Relaxed structures from a DFT study of V on Si's site at the 90° Shockley partial in Si (Fd-3m)

They can include metastable forms and reference structures, such as a clean host or a free molecule. Learned potentials proposed many of the starting structures, and made any amorphous part.

The defect in the dipole's cell (Si575V, charge -1, net moment 2 μB), relaxed in r2SCAN:
576
Lattice="18.8602 -18.9094 0.0129 21.0645 18.9094 -0.0214 0 0 15.3992" pbc="T T T"
Si 19.631 -16.151 0.014
Si 21.82 -15.347 0.017
Si 15.047 -13.025 0.01
Si 21.734 -12.989 0.013
Si 17.271 -12.218 0.014
Si 23.92 -12.157 0.011
Si 10.544 -9.881 0.017
Si 17.255 -9.85 0.011
Si 23.903 -9.814 0.008
Si 19.483 -9.058 0.011
Si 19.524 -6.696 0.011
Si 26.142 -6.685 0
Si 8.26 -5.884 0.01
Si 15.071 -5.902 0.006
Si 21.754 -5.901 0.008
Si 28.354 -5.915 0.021
Si 28.424 -3.569 0.035
Si 15.174 -3.534 0.005
Si 21.871 -3.543 0.009
Si 3.677 -2.756 0.017
Si 17.45 -2.76 0.006
Si 24.108 -2.748 -0.001
Si 30.592 -2.682 0.038
Si 17.751 -0.41 0.015
Si 1.074 0.396 0.021
Si 19.993 0.394 0
Si 20.264 2.745 0.009
Si 27.006 2.709 -0.003
Si 33.95 2.655 -0.01
Si 7.336 2.792 0.001
Si 13.743 2.893 0.017
Si 29.316 3.417 0.016
Si 22.512 3.541 0.011
Si 36.17 3.514 -0.005
Si 15.953 3.602 0.007
Si 29.347 5.814 0.029
Si 16.014 5.938 0.007
Si 22.618 5.901 0.007
Si 31.594 6.623 -0.002
Si 18.226 6.706 0.003
Si 24.862 6.678 0.011
Si 24.892 9.045 0.004
Si 18.248 9.052 0.001
Si 13.846 9.832 0.018
Si 20.455 9.848 -0.003
Si 27.127 9.829 0.013
Si 13.822 12.166 0.041
Si 20.421 12.203 -0.009
Si 27.102 12.205 0
Si 22.629 12.995 -0.008
Si 22.533 15.354 -0.013
Si 3.341 -0.397 0.077
Si 7.628 0.429 0.071
Si 13.351 0.61 0.265
Si 31.34 -0.467 0.882
Si 11.136 0.615 1.256
Si 11.723 -3.427 1.806
Si 33.494 -0.618 1.771
Si 10.576 2.867 1.76
Si 16.3 -16.154 1.927
Si 18.505 -15.352 1.937
Si 18.412 -12.994 1.934
Si 25.022 -12.955 1.922
Si 13.886 -12.267 1.936
Si 20.621 -12.201 1.935
Si 13.889 -9.873 1.929
Si 20.596 -9.844 1.932
Si 27.19 -9.811 1.904
Si 16.129 -9.069 1.938
Si 29.409 -9.085 1.922
Si 9.429 -9.046 1.942
Si 22.805 -9.041 1.934
Si 29.41 -6.763 1.927
Si 16.17 -6.691 1.941
Si 22.841 -6.69 1.933
Si 9.436 -6.64 1.93
Si 18.418 -5.91 1.938
Si 25.056 -5.904 1.925
Si 11.689 -5.828 1.869
Si 25.154 -3.552 1.929
Si 4.833 -3.532 1.945
Si 18.529 -3.546 1.942
Si 33.78 -2.923 1.929
Si 20.782 -2.753 1.932
Si 14.063 -2.704 1.909
Si 21.048 -0.4 1.929
Si 27.627 -0.423 1.918
Si 23.313 0.395 1.894
Si 37.675 0.394 1.876
Si 23.614 2.744 1.934
Si 4.07 2.763 1.932
Si 16.969 2.75 1.936
Si 32.713 3.362 1.925
Si 19.195 3.541 1.936
Si 25.901 3.499 1.936
Si 6.222 3.611 1.904
Si 12.71 3.729 1.921
Si 32.711 5.782 1.92
Si 19.298 5.897 1.928
Si 25.982 5.874 1.933
Si 12.733 6.037 1.928
Si 14.948 6.737 1.931
Si 21.521 6.695 1.93
Si 8.341 6.774 1.86
Si 28.262 9.031 1.94
Si 14.952 9.066 1.934
Si 21.556 9.055 1.925
Si 17.154 9.844 1.923
Si 23.78 9.847 1.926
Si 17.118 12.186 1.916
Si 23.755 12.212 1.921
Si 19.308 12.99 1.915
Si 25.978 13.011 1.924
Si 19.208 15.341 1.901
Si 21.393 16.145 1.908
Si 21.057 18.502 1.906
Si 31.583 -5.937 1.976
Si 31.56 -3.583 1.998
Si 27.371 -2.779 1.955
Si 7.057 -2.705 1.955
Si 14.535 -0.375 2.011
Si 4.473 0.416 1.998
Si 16.755 0.396 1.963
Si 30.358 2.649 2.025
Si 28.244 6.633 1.961
Si 6.787 -0.339 2.106
Si 29.812 0.345 2.407
Si 11.236 -0.342 3.466
Si 34.355 0.36 3.735
Si 9.464 3.685 3.694
Si 26.09 -9.066 3.837
Si 12.776 -9.036 3.846
Si 26.098 -6.737 3.849
Si 12.795 -6.635 3.825
Si 28.313 -6.031 3.849
Si 10.662 -2.65 3.754
Si 24.309 -0.401 3.845
Si 36.626 -0.412 3.803
Si 1.084 0.403 3.834
Si 26.531 0.368 3.814
Si 33.988 2.713 3.827
Si 13.684 2.781 3.828
Si 36.21 3.534 3.833
Si 9.448 6.011 3.762
Si 11.641 6.775 3.849
Si 18.239 9.032 3.844
Si 24.907 9.065 3.849
Si 20.446 9.837 3.848
Si 20.414 12.193 3.84
Si 27.144 12.258 3.846
Si 22.62 12.988 3.842
Si 22.518 15.345 3.833
Si 18.119 16.142 3.834
Si 19.634 -16.147 3.864
Si 21.822 -15.344 3.868
Si 15.063 -13.01 3.856
Si 21.728 -12.992 3.861
Si 17.286 -12.214 3.86
Si 23.921 -12.193 3.856
Si 10.546 -9.874 3.863
Si 17.263 -9.85 3.859
Si 23.89 -9.85 3.855
Si 19.488 -9.061 3.858
Si 19.526 -6.7 3.858
Si 15.058 -5.873 3.864
Si 21.751 -5.904 3.857
Si 8.323 -5.803 3.863
Si 28.338 -3.723 3.862
Si 34.835 -3.634 3.877
Si 15.135 -3.496 3.871
Si 21.86 -3.548 3.856
Si 8.311 -3.387 3.854
Si 3.653 -2.762 3.859
Si 24.086 -2.756 3.852
Si 17.43 -2.746 3.869
Si 3.322 -0.403 3.863
Si 17.727 -0.396 3.928
Si 13.436 0.423 3.904
Si 19.997 0.395 3.886
Si 20.27 2.746 3.862
Si 26.986 2.703 3.89
Si 7.29 2.894 3.856
Si 15.903 3.547 3.856
Si 22.517 3.542 3.856
Si 29.349 5.83 3.917
Si 15.994 5.898 3.851
Si 22.625 5.906 3.853
Si 31.605 6.63 3.853
Si 18.209 6.682 3.851
Si 24.87 6.69 3.852
Si 11.639 9.095 3.852
Si 13.851 9.836 3.854
Si 27.147 9.867 3.854
Si 13.833 12.168 3.864
Si 16.029 12.94 3.857
Si 30.469 -2.845 3.984
Si 29.32 3.434 3.975
Si 7.697 0.603 4.123
Si 29.881 -0.62 4.58
Si 9.903 0.607 5.123
Si 27.687 -0.611 5.583
Si 10.441 2.852 5.627
Si 11.714 -3.435 5.74
Si 33.451 -0.434 5.71
Si 37.727 0.401 5.723
Si 8.352 6.749 5.713
Si 16.297 -16.153 5.788
Si 18.503 -15.356 5.792
Si 18.41 -12.998 5.79
Si 25.017 -12.944 5.796
Si 13.94 -12.208 5.784
Si 20.618 -12.208 5.789
Si 20.587 -9.853 5.787
Si 13.916 -9.832 5.771
Si 27.194 -9.827 5.758
Si 22.795 -9.06 5.78
Si 29.4 -9.064 5.788
Si 9.429 -9.047 5.789
Si 16.151 -9.049 5.783
Si 16.185 -6.682 5.78
Si 22.82 -6.714 5.784
Si 29.401 -6.742 5.793
Si 9.435 -6.646 5.786
Si 31.609 -6.006 5.813
Si 18.431 -5.906 5.783
Si 25.031 -5.943 5.777
Si 11.684 -5.833 5.764
Si 31.588 -3.685 5.84
Si 25.094 -3.608 5.783
Si 4.814 -3.546 5.778
Si 18.542 -3.547 5.784
Si 27.302 -2.899 5.772
Si 20.794 -2.751 5.785
Si 33.716 -2.801 5.767
Si 7.026 -2.707 5.77
Si 14.025 -2.698 5.821
Si 21.076 -0.401 5.802
Si 4.302 0.407 5.822
Si 23.314 0.404 5.791
Si 16.954 2.747 5.787
Si 4.068 2.772 5.783
Si 23.6 2.755 5.789
Si 19.188 3.535 5.783
Si 25.872 3.53 5.791
Si 32.861 3.51 5.788
Si 6.227 3.629 5.8
Si 12.655 3.583 5.754
Si 12.7 5.929 5.759
Si 19.294 5.894 5.778
Si 25.969 5.897 5.785
Si 32.782 5.883 5.775
Si 14.914 6.692 5.77
Si 21.52 6.688 5.778
Si 28.223 6.677 5.806
Si 14.938 9.031 5.77
Si 21.553 9.049 5.773
Si 28.254 9.059 5.786
Si 17.148 9.804 5.771
Si 23.777 9.838 5.774
Si 17.13 12.143 5.765
Si 23.748 12.203 5.767
Si 19.311 12.983 5.765
Si 25.968 13 5.768
Si 19.227 15.34 5.758
Si 21.411 16.146 5.764
Si 21.119 18.511 5.753
Si 6.517 -0.373 5.883
Si 16.6 0.403 5.856
Si 30.636 2.69 5.88
Si 14.274 -0.336 5.951
Si 31.274 0.385 6.122
Si 9.811 -0.373 7.309
Si 10.41 -2.681 7.596
Si 26.775 0.34 7.591
Si 34.518 0.364 7.62
Si 9.46 3.675 7.587
Si 9.438 5.998 7.64
Si 19.629 -16.151 7.724
Si 21.819 -15.349 7.722
Si 15.066 -13.001 7.717
Si 21.732 -12.991 7.716
Si 17.288 -12.205 7.718
Si 23.918 -12.162 7.713
Si 10.549 -9.865 7.717
Si 17.262 -9.839 7.714
Si 23.898 -9.819 7.709
Si 12.786 -9.054 7.699
Si 19.488 -9.053 7.713
Si 26.106 -9.038 7.685
Si 12.818 -6.668 7.676
Si 19.526 -6.692 7.714
Si 26.133 -6.698 7.7
Si 8.259 -5.883 7.709
Si 15.076 -5.897 7.708
Si 21.754 -5.9 7.712
Si 28.346 -5.935 7.718
Si 28.396 -3.592 7.724
Si 34.827 -3.643 7.662
Si 8.185 -3.509 7.698
Si 15.177 -3.531 7.708
Si 21.865 -3.54 7.716
Si 3.678 -2.755 7.721
Si 17.454 -2.757 7.711
Si 24.101 -2.749 7.709
Si 17.759 -0.408 7.725
Si 24.461 -0.404 7.666
Si 36.727 -0.413 7.665
Si 1.072 0.396 7.748
Si 20.005 0.393 7.717
Si 20.263 2.745 7.712
Si 27.023 2.703 7.679
Si 34.009 2.702 7.719
Si 7.333 2.791 7.701
Si 13.741 2.893 7.716
Si 29.332 3.45 7.734
Si 22.51 3.541 7.714
Si 36.219 3.542 7.708
Si 15.951 3.605 7.706
Si 29.356 5.844 7.713
Si 16.012 5.941 7.702
Si 22.616 5.901 7.708
Si 31.609 6.643 7.701
Si 11.642 6.741 7.68
Si 18.225 6.704 7.703
Si 24.859 6.68 7.711
Si 18.249 9.049 7.702
Si 24.89 9.048 7.704
Si 11.642 9.064 7.686
Si 13.857 9.8 7.7
Si 20.455 9.848 7.698
Si 27.123 9.839 7.711
Si 13.845 12.123 7.711
Si 20.421 12.203 7.694
Si 27.1 12.212 7.698
Si 16.031 12.93 7.675
Si 22.629 12.996 7.695
Si 22.535 15.355 7.694
Si 18.116 16.131 7.676
Si 30.614 -2.874 7.799
Si 3.34 -0.397 7.79
Si 7.624 0.428 7.771
Si 13.35 0.61 7.965
Si 31.189 -0.632 8.251
Si 11.134 0.615 8.955
Si 33.337 -0.623 9.373
Si 11.723 -3.426 9.507
Si 10.575 2.866 9.459
Si 18.504 -15.353 9.649
Si 18.412 -12.995 9.643
Si 25.02 -12.958 9.624
Si 13.89 -12.26 9.641
Si 20.621 -12.201 9.639
Si 13.892 -9.867 9.632
Si 20.597 -9.843 9.636
Si 27.186 -9.819 9.606
Si 16.132 -9.065 9.641
Si 29.401 -9.093 9.625
Si 9.43 -9.043 9.644
Si 22.806 -9.04 9.636
Si 29.403 -6.773 9.631
Si 16.173 -6.688 9.644
Si 22.844 -6.688 9.635
Si 9.436 -6.638 9.63
Si 18.422 -5.907 9.642
Si 25.061 -5.902 9.627
Si 11.689 -5.826 9.57
Si 4.833 -3.533 9.649
Si 18.534 -3.543 9.647
Si 25.162 -3.549 9.633
Si 33.771 -2.914 9.601
Si 14.062 -2.703 9.611
Si 20.789 -2.749 9.642
Si 21.088 -0.399 9.641
Si 27.652 -0.425 9.626
Si 23.375 0.388 9.616
Si 37.659 0.387 9.645
Si 23.625 2.742 9.627
Si 4.07 2.761 9.636
Si 16.966 2.755 9.637
Si 32.727 3.379 9.637
Si 19.194 3.542 9.638
Si 25.911 3.493 9.628
Si 6.221 3.608 9.606
Si 12.709 3.729 9.621
Si 32.716 5.795 9.625
Si 19.297 5.897 9.63
Si 25.986 5.871 9.625
Si 12.732 6.036 9.628
Si 14.948 6.735 9.631
Si 21.52 6.696 9.631
Si 8.338 6.768 9.562
Si 28.261 9.04 9.631
Si 14.954 9.061 9.635
Si 21.554 9.056 9.626
Si 17.153 9.841 9.623
Si 23.779 9.847 9.627
Si 17.117 12.183 9.62
Si 23.754 12.211 9.623
Si 19.307 12.988 9.619
Si 25.978 13.011 9.626
Si 19.207 15.339 9.613
Si 21.391 16.144 9.616
Si 21.049 18.5 9.64
Si 16.3 -16.158 9.654
Si 31.617 -6.076 9.668
Si 31.625 -3.773 9.68
Si 27.383 -2.778 9.654
Si 7.058 -2.706 9.657
Si 14.534 -0.374 9.711
Si 4.477 0.415 9.704
Si 16.753 0.4 9.666
Si 30.374 2.684 9.718
Si 28.243 6.646 9.651
Si 6.79 -0.339 9.808
Si 29.873 0.361 9.841
Si 11.235 -0.343 11.164
Si 9.465 3.683 11.395
Si 26.098 -9.052 11.539
Si 12.772 -9.038 11.549
Si 12.794 -6.637 11.526
Si 10.661 -2.65 11.455
Si 36.481 -0.431 11.515
Si 34.111 0.266 11.488
Si 1.091 0.402 11.548
Si 13.684 2.782 11.528
Si 36.161 3.5 11.543
Si 9.447 6.008 11.463
Si 24.875 6.684 11.549
Si 11.64 6.772 11.55
Si 18.237 9.034 11.546
Si 24.909 9.06 11.546
Si 20.444 9.836 11.55
Si 20.411 12.192 11.544
Si 27.146 12.253 11.546
Si 22.618 12.985 11.544
Si 22.516 15.341 11.539
Si 18.096 16.142 11.535
Si 19.637 -16.147 11.571
Si 21.824 -15.341 11.571
Si 15.04 -13.037 11.564
Si 21.731 -12.989 11.563
Si 17.268 -12.228 11.564
Si 23.925 -12.187 11.558
Si 10.545 -9.879 11.564
Si 17.257 -9.86 11.561
Si 23.898 -9.84 11.556
Si 19.485 -9.064 11.56
Si 19.531 -6.702 11.56
Si 26.118 -6.718 11.55
Si 28.331 -5.992 11.554
Si 15.056 -5.874 11.566
Si 21.759 -5.899 11.56
Si 8.323 -5.805 11.564
Si 28.38 -3.669 11.569
Si 34.811 -3.624 11.572
Si 15.134 -3.496 11.572
Si 21.878 -3.542 11.561
Si 8.312 -3.389 11.554
Si 30.579 -2.929 11.589
Si 3.652 -2.766 11.563
Si 17.429 -2.745 11.57
Si 24.113 -2.746 11.561
Si 3.326 -0.406 11.57
Si 17.732 -0.395 11.626
Si 24.413 -0.398 11.571
Si 13.433 0.424 11.603
Si 20.006 0.394 11.583
Si 26.677 0.363 11.595
Si 20.275 2.746 11.559
Si 27.001 2.716 11.58
Si 33.928 2.653 11.557
Si 7.291 2.893 11.557
Si 22.526 3.539 11.552
Si 15.901 3.552 11.558
Si 29.343 5.834 11.594
Si 15.991 5.904 11.557
Si 22.629 5.904 11.55
Si 31.597 6.626 11.557
Si 18.208 6.684 11.552
Si 11.637 9.091 11.555
Si 13.856 9.811 11.569
Si 27.149 9.861 11.555
Si 13.841 12.131 11.594
Si 16.018 12.947 11.552
Si 29.307 3.451 11.683
Si 7.703 0.603 11.824
Si 30.444 -0.611 11.888
Si 9.907 0.607 12.825
Si 10.443 2.852 13.328
Si 11.713 -3.437 13.44
Si 27.945 -0.514 13.395
Si 37.672 0.383 13.397
Si 8.352 6.749 13.413
Si 21.084 18.507 13.439
Si 16.277 -16.167 13.485
Si 18.487 -15.363 13.491
Si 18.404 -13.003 13.49
Si 25.019 -12.944 13.495
Si 13.895 -12.25 13.484
Si 20.615 -12.206 13.488
Si 13.898 -9.862 13.471
Si 20.593 -9.848 13.486
Si 27.193 -9.828 13.458
Si 9.428 -9.053 13.49
Si 16.136 -9.066 13.482
Si 29.395 -9.064 13.488
Si 22.803 -9.046 13.48
Si 9.434 -6.651 13.486
Si 16.179 -6.694 13.479
Si 22.843 -6.695 13.483
Si 29.394 -6.743 13.497
Si 31.593 -6.005 13.526
Si 18.426 -5.912 13.482
Si 25.058 -5.908 13.476
Si 11.682 -5.836 13.464
Si 31.586 -3.687 13.55
Si 4.817 -3.551 13.478
Si 18.542 -3.552 13.481
Si 25.165 -3.563 13.48
Si 20.795 -2.753 13.482
Si 27.382 -2.8 13.489
Si 33.699 -2.788 13.465
Si 7.027 -2.709 13.47
Si 14.022 -2.698 13.519
Si 32.997 -0.508 13.459
Si 21.087 -0.403 13.494
Si 4.314 0.408 13.52
Si 16.595 0.404 13.549
Si 23.332 0.4 13.482
Si 30.48 2.484 13.542
Si 16.955 2.747 13.485
Si 4.073 2.772 13.482
Si 23.606 2.753 13.486
Si 32.719 3.406 13.488
Si 19.191 3.536 13.48
Si 25.878 3.527 13.489
Si 6.23 3.63 13.5
Si 12.656 3.583 13.454
Si 32.734 5.805 13.475
Si 12.701 5.929 13.461
Si 19.295 5.895 13.477
Si 25.972 5.893 13.484
Si 14.914 6.695 13.482
Si 21.523 6.687 13.476
Si 28.229 6.66 13.508
Si 14.935 9.034 13.493
Si 21.555 9.047 13.472
Si 28.256 9.045 13.487
Si 17.144 9.811 13.472
Si 23.78 9.834 13.473
Si 17.119 12.151 13.464
Si 23.749 12.199 13.466
Si 19.303 12.985 13.466
Si 25.971 12.995 13.469
Si 19.209 15.341 13.458
Si 21.397 16.145 13.462
Si 6.524 -0.374 13.582
Si 14.271 -0.336 13.648
V 30.43 0.018 14.119
Si 9.813 -0.374 15.011
Si 34.386 0.31 15.225
Si 10.41 -2.682 15.296
Si 36.645 -0.414 15.323
Si 26.749 0.351 15.3
Si 9.461 3.677 15.287
Si 9.439 6 15.34
Si 12.779 -9.063 15.396
Si 26.11 -9.027 15.383
Si 12.815 -6.675 15.374
Si 34.806 -3.64 15.361
Si 8.186 -3.511 15.397
Si 24.444 -0.403 15.376
Si 11.644 6.743 15.38
Si 11.642 9.066 15.385
Si 16.019 12.938 15.377
Si 18.096 16.138 15.375
